Relaxed surfaces of Hf3CdB4 (P-6m2)

Miller indices refer to the conventional cell with roughly a = 3.1 Å, c = 23.8 Å. A slab's termination, or an adsorbate's site, needn't be the most stable one. Unless it was free, the lattice is the bulk crystal's, which may come from another functional.

A (0001) slab (8 B, 2 Cd and 6 Hf atoms), relaxed in r2SCAN with the first 10 atoms held:
16
Lattice="3.1398 0 0 -1.5699 2.7192 0 0 0 36.4921" pbc="T T F"
B 1.57 0.906 12.659
B 0 1.813 12.661
Hf 0 0 14.398
B 1.57 0.906 16.137
B 0 1.813 16.135
Hf 0 0 17.876
B 1.57 0.906 19.624
B 0 1.813 19.617
Hf 0 0 21.296
Cd 0 1.813 23.844
Hf 0 0 7.5
B 1.57 0.906 9.176
B 0 1.813 9.176
Hf 0 0 10.924
Hf 1.57 0.906 26.399
Cd 0 1.813 28.941
